Relaxed structures from a DFT study of HBr adsorbed on fluorinated monoclinic ZrO2(-111), with 18.0 F per nm²

They can include metastable forms and reference structures, such as a clean host or a free molecule. Learned potentials proposed many of the starting structures, and made any amorphous part.

A slab (BrF48HO48Zr36), relaxed in r2SCAN+rVV10 with the first 48 atoms held:
134
Lattice="11.9703 0 0 -4.9808 11.1149 0 0 0 28" pbc="T T F"
F 9.416 1.998 5.005
F 3.769 5.708 5.004
F -1.879 9.416 5
F 6.556 1.361 5.582
F 0.907 5.067 5.582
F 7.224 8.771 5.582
F 2.499 2.95 5.812
F 8.819 6.657 5.812
F 3.168 10.36 5.813
F -0.054 2.424 5.918
F 6.268 6.127 5.92
F 0.618 9.832 5.919
F 1.662 0.015 6.116
F 7.983 3.722 6.116
F 2.332 7.427 6.116
F 10.669 0.321 6.457
F 5.018 4.027 6.457
F -0.633 7.733 6.457
Zr 9.733 2.516 6.792
Zr 4.082 6.221 6.792
Zr -1.568 9.925 6.79
O 4.276 0.652 6.855
O -1.375 4.358 6.854
O 4.945 8.062 6.856
Zr 6.382 0.217 7.083
Zr 0.731 3.923 7.081
Zr 7.05 7.628 7.082
Zr 3.832 2.529 7.253
Zr -1.818 6.235 7.253
Zr 4.502 9.94 7.253
F 8.421 0.907 7.529
F 2.77 4.612 7.528
F -2.88 8.319 7.529
Zr 0.495 0.382 7.725
Zr 6.815 4.087 7.724
Zr 1.165 7.793 7.724
F 1.828 2.098 7.913
F 8.149 5.802 7.914
F 2.499 9.507 7.915
O 5.924 2.207 7.965
O 0.273 5.912 7.965
O 6.593 9.617 7.966
O -0.662 2.122 8.224
O 5.658 5.827 8.225
O 0.008 9.533 8.225
O 8.57 3.279 8.473
O 2.92 6.984 8.473
O -2.73 10.69 8.473
O 3.851 2.962 9.197
O -1.798 6.672 9.196
O 4.522 10.374 9.208
O 6.662 0.244 9.525
O 1.004 3.945 9.509
O 7.323 7.656 9.515
O 0.222 0.288 9.842
O 6.545 3.99 9.84
O 0.893 7.7 9.839
Zr 5.554 2.021 10.128
Zr -0.092 5.724 10.123
Zr 6.224 9.432 10.139
O 4.251 0.462 10.31
Zr -0.284 2.363 10.337
O -1.402 4.167 10.302
Zr 6.035 6.068 10.333
O 4.921 7.872 10.318
Zr 0.389 9.774 10.34
Zr 8.61 3.542 10.538
Zr 2.954 7.243 10.543
Zr -2.693 10.951 10.544
O 9.72 1.736 10.566
O 4.069 5.441 10.555
O -1.576 9.148 10.567
Zr 2.77 3.884 10.747
Zr -2.877 7.588 10.743
Zr 8.429 0.17 10.767
O 1.78 1.908 11.031
O 8.097 5.614 11.025
O 2.454 9.313 11.037
O 7.324 1.956 11.385
O 1.666 5.662 11.364
O -3.976 9.37 11.37
O 4.477 2.942 11.676
O -1.174 6.631 11.677
O 5.144 10.339 11.719
O -0.248 2.643 12.4
O 6.058 6.312 12.401
O 0.428 10.045 12.404
O 2.659 0.084 12.662
O 8.976 3.792 12.655
O 3.321 7.468 12.655
O 2.398 3.699 12.898
O -3.246 7.392 12.888
O 3.067 11.092 12.922
F 0.175 0.118 12.951
F 6.498 3.803 12.973
F 0.841 7.512 12.964
Zr 1.509 1.826 13.139
Zr 7.827 5.53 13.136
Zr 2.181 9.221 13.145
F 5.536 1.301 13.349
F 6.243 8.664 13.348
F -0.101 4.986 13.36
Zr 4.484 3.37 13.631
Zr -1.159 7.061 13.623
Zr 7.605 1.984 13.73
Zr 5.186 10.771 13.677
Zr 1.947 5.688 13.791
Zr -3.678 9.382 13.781
O 9.702 1.546 13.947
O 4.046 5.252 14.021
O -1.568 8.949 13.975
Zr -1.415 3.388 14.1
Zr 4.909 7.089 14.097
Zr -0.733 10.801 14.108
F 3.285 1.88 14.432
F -2.357 5.568 14.428
F 3.991 9.239 14.393
F 0.327 2.154 14.753
F 6.669 5.888 14.754
F 1.02 9.587 14.762
F 8.405 3.421 14.971
F 2.737 7.171 14.975
F 6.656 10.288 15.019
F -2.838 10.836 14.99
F 5.795 2.989 15.081
F 0.184 6.649 15.065
F 7.329 0.872 15.255
F 1.773 4.525 15.283
F 8.182 8.194 15.268
F 4.594 0.213 15.889
F -1.088 3.885 15.891
F 5.244 7.607 15.884
Br 9.708 0.016 17.03
H 8.408 0.591 17.116

A slab (BrF48HO48Zr36), relaxed in r2SCAN+rVV10 with the first 48 atoms held:
134
Lattice="11.9703 0 0 -4.9808 11.1149 0 0 0 28" pbc="T T F"
F 9.416 1.998 5.005
F 3.769 5.708 5.004
F -1.879 9.416 5
F 6.556 1.361 5.582
F 0.907 5.067 5.582
F 7.224 8.771 5.582
F 2.499 2.95 5.812
F 8.819 6.657 5.812
F 3.168 10.36 5.813
F -0.054 2.424 5.918
F 6.268 6.127 5.92
F 0.618 9.832 5.919
F 1.662 0.015 6.116
F 7.983 3.722 6.116
F 2.332 7.427 6.116
F 10.669 0.321 6.457
F 5.018 4.027 6.457
F -0.633 7.733 6.457
Zr 9.733 2.516 6.792
Zr 4.082 6.221 6.792
Zr -1.568 9.925 6.79
O 4.276 0.652 6.855
O -1.375 4.358 6.854
O 4.945 8.062 6.856
Zr 6.382 0.217 7.083
Zr 0.731 3.923 7.081
Zr 7.05 7.628 7.082
Zr 3.832 2.529 7.253
Zr -1.818 6.235 7.253
Zr 4.502 9.94 7.253
F 8.421 0.907 7.529
F 2.77 4.612 7.528
F -2.88 8.319 7.529
Zr 0.495 0.382 7.725
Zr 6.815 4.087 7.724
Zr 1.165 7.793 7.724
F 1.828 2.098 7.913
F 8.149 5.802 7.914
F 2.499 9.507 7.915
O 5.924 2.207 7.965
O 0.273 5.912 7.965
O 6.593 9.617 7.966
O -0.662 2.122 8.224
O 5.658 5.827 8.225
O 0.008 9.533 8.225
O 8.57 3.279 8.473
O 2.92 6.984 8.473
O -2.73 10.69 8.473
O 3.852 2.962 9.197
O -1.798 6.673 9.195
O 4.522 10.374 9.209
O 6.663 0.243 9.525
O 1.004 3.944 9.507
O 7.322 7.657 9.516
O 0.222 0.289 9.842
O 6.545 3.99 9.84
O 0.894 7.701 9.839
Zr 5.557 2.02 10.128
Zr -0.093 5.724 10.122
Zr 6.222 9.434 10.14
O 4.252 0.463 10.309
Zr -0.284 2.363 10.335
O -1.402 4.167 10.3
Zr 6.035 6.068 10.334
O 4.921 7.873 10.322
Zr 0.389 9.775 10.339
Zr 8.609 3.543 10.539
Zr 2.954 7.241 10.543
Zr -2.693 10.952 10.543
O 9.721 1.736 10.567
O 4.07 5.44 10.556
O -1.576 9.148 10.567
Zr 2.77 3.883 10.745
Zr -2.878 7.588 10.744
Zr 8.429 0.173 10.771
O 1.78 1.909 11.031
O 8.096 5.615 11.027
O 2.456 9.312 11.039
O 7.325 1.956 11.384
O 1.664 5.66 11.359
O -3.975 9.371 11.37
O 4.477 2.939 11.676
O -1.174 6.632 11.676
O 5.144 10.343 11.72
O -0.247 2.644 12.4
O 6.059 6.315 12.403
O 0.428 10.046 12.402
O 2.657 0.083 12.663
O 8.985 3.798 12.65
O 3.315 7.453 12.655
O 2.401 3.702 12.898
O -3.245 7.394 12.89
O 3.069 11.094 12.93
F 0.173 0.121 12.954
F 6.499 3.807 12.967
F 0.84 7.513 12.962
Zr 1.51 1.828 13.139
Zr 7.83 5.528 13.14
Zr 2.18 9.219 13.141
F 6.25 8.668 13.348
F 5.54 1.298 13.352
F -0.096 4.989 13.36
Zr 4.487 3.371 13.627
Zr -1.158 7.064 13.623
Zr 5.184 10.775 13.679
Zr 7.6 1.986 13.751
Zr 1.951 5.691 13.791
Zr -3.677 9.386 13.777
O 9.701 1.55 13.961
O 4.052 5.251 14.027
O -1.567 8.952 13.975
Zr -1.413 3.392 14.095
Zr 4.913 7.089 14.093
Zr -0.733 10.803 14.109
F 3.289 1.881 14.429
F -2.353 5.574 14.43
F 3.999 9.22 14.364
F 0.332 2.16 14.753
F 6.67 5.894 14.757
F 1.026 9.596 14.759
F 8.4 3.447 14.962
F 2.744 7.169 14.98
F 6.652 10.297 15.023
F -2.841 10.84 14.99
F 5.804 2.987 15.074
F 0.187 6.654 15.064
F 7.345 0.885 15.275
F 1.778 4.529 15.284
F 8.181 8.205 15.272
F 4.588 0.21 15.891
F -1.089 3.886 15.888
F 5.259 7.631 15.879
Br 4.439 11.03 16.958
H 5.576 10.252 17.316

A slab (BrF48HO48Zr36), relaxed in r2SCAN+rVV10 with the first 48 atoms held:
134
Lattice="11.9703 0 0 -4.9808 11.1149 0 0 0 28" pbc="T T F"
F 9.416 1.998 5.005
F 3.769 5.708 5.004
F -1.879 9.416 5
F 6.556 1.361 5.582
F 0.907 5.067 5.582
F 7.224 8.771 5.582
F 2.499 2.95 5.812
F 8.819 6.657 5.812
F 3.168 10.36 5.813
F -0.054 2.424 5.918
F 6.268 6.127 5.92
F 0.618 9.832 5.919
F 1.662 0.015 6.116
F 7.983 3.722 6.116
F 2.332 7.427 6.116
F 10.669 0.321 6.457
F 5.018 4.027 6.457
F -0.633 7.733 6.457
Zr 9.733 2.516 6.792
Zr 4.082 6.221 6.792
Zr -1.568 9.925 6.79
O 4.276 0.652 6.855
O -1.375 4.358 6.854
O 4.945 8.062 6.856
Zr 6.382 0.217 7.083
Zr 0.731 3.923 7.081
Zr 7.05 7.628 7.082
Zr 3.832 2.529 7.253
Zr -1.818 6.235 7.253
Zr 4.502 9.94 7.253
F 8.421 0.907 7.529
F 2.77 4.612 7.528
F -2.88 8.319 7.529
Zr 0.495 0.382 7.725
Zr 6.815 4.087 7.724
Zr 1.165 7.793 7.724
F 1.828 2.098 7.913
F 8.149 5.802 7.914
F 2.499 9.507 7.915
O 5.924 2.207 7.965
O 0.273 5.912 7.965
O 6.593 9.617 7.966
O -0.662 2.122 8.224
O 5.658 5.827 8.225
O 0.008 9.533 8.225
O 8.57 3.279 8.473
O 2.92 6.984 8.473
O -2.73 10.69 8.473
O 3.852 2.964 9.209
O -1.798 6.668 9.197
O 4.522 10.378 9.196
O 6.653 0.247 9.515
O 1.012 3.948 9.525
O 7.324 7.649 9.508
O 0.224 0.291 9.839
O 6.542 3.994 9.841
O 0.894 7.696 9.839
Zr 5.553 2.024 10.139
Zr -0.094 5.725 10.128
Zr 6.227 9.428 10.123
O 4.252 0.463 10.322
Zr -0.28 2.365 10.339
O -1.399 4.168 10.308
Zr 6.036 6.067 10.335
O 4.918 7.871 10.3
Zr 0.385 9.774 10.334
Zr 8.608 3.542 10.543
Zr 2.959 7.248 10.539
Zr -2.696 10.946 10.542
O 9.725 1.738 10.566
O 4.071 5.441 10.567
O -1.58 9.145 10.556
Zr 8.423 0.179 10.744
Zr -2.881 7.588 10.745
Zr 2.779 3.878 10.771
O 1.787 1.902 11.038
O 8.1 5.614 11.031
O 2.446 9.32 11.027
O 7.325 1.961 11.37
O 1.674 5.661 11.384
O -3.986 9.365 11.36
O 4.474 2.932 11.72
O -1.174 6.644 11.676
O 5.146 10.337 11.677
O -0.242 2.635 12.402
O 6.073 6.349 12.4
O 0.409 10.02 12.403
O 2.646 0.044 12.655
O 8.977 3.788 12.663
O 3.334 7.503 12.651
O 2.398 3.684 12.929
O -3.249 7.407 12.898
O 3.075 11.099 12.89
F 0.171 0.102 12.962
F 6.493 3.826 12.953
F 0.849 7.511 12.966
Zr 1.511 1.81 13.14
Zr 7.83 5.533 13.139
Zr 2.179 9.233 13.14
F 5.58 1.258 13.348
F -0.111 5.003 13.352
F 6.223 8.694 13.36
Zr -1.163 7.076 13.627
Zr 5.162 10.768 13.623
Zr 4.514 3.365 13.679
Zr 1.95 5.691 13.749
Zr 7.624 1.976 13.777
Zr -3.699 9.396 13.791
O 9.734 1.541 13.975
O 4.051 5.255 13.958
O -1.598 8.956 14.026
Zr -1.402 3.393 14.109
Zr 4.906 7.097 14.095
Zr -0.738 10.794 14.093
F 3.329 1.81 14.365
F -2.361 5.585 14.43
F 3.967 9.278 14.43
F 0.357 2.186 14.759
F 6.651 5.864 14.753
F 1.02 9.598 14.756
F 5.984 2.886 15.023
F 8.461 3.429 14.99
F 2.751 7.149 14.963
F -2.906 10.873 14.98
F 0.154 6.692 15.073
F 6.507 10.358 15.064
F 7.512 0.795 15.272
F 1.694 4.588 15.273
F 8.097 8.233 15.283
F 4.589 0.221 15.879
F -1.062 3.915 15.891
F 5.231 7.591 15.888
Br 3.772 3.627 16.956
H 4.912 2.853 17.317
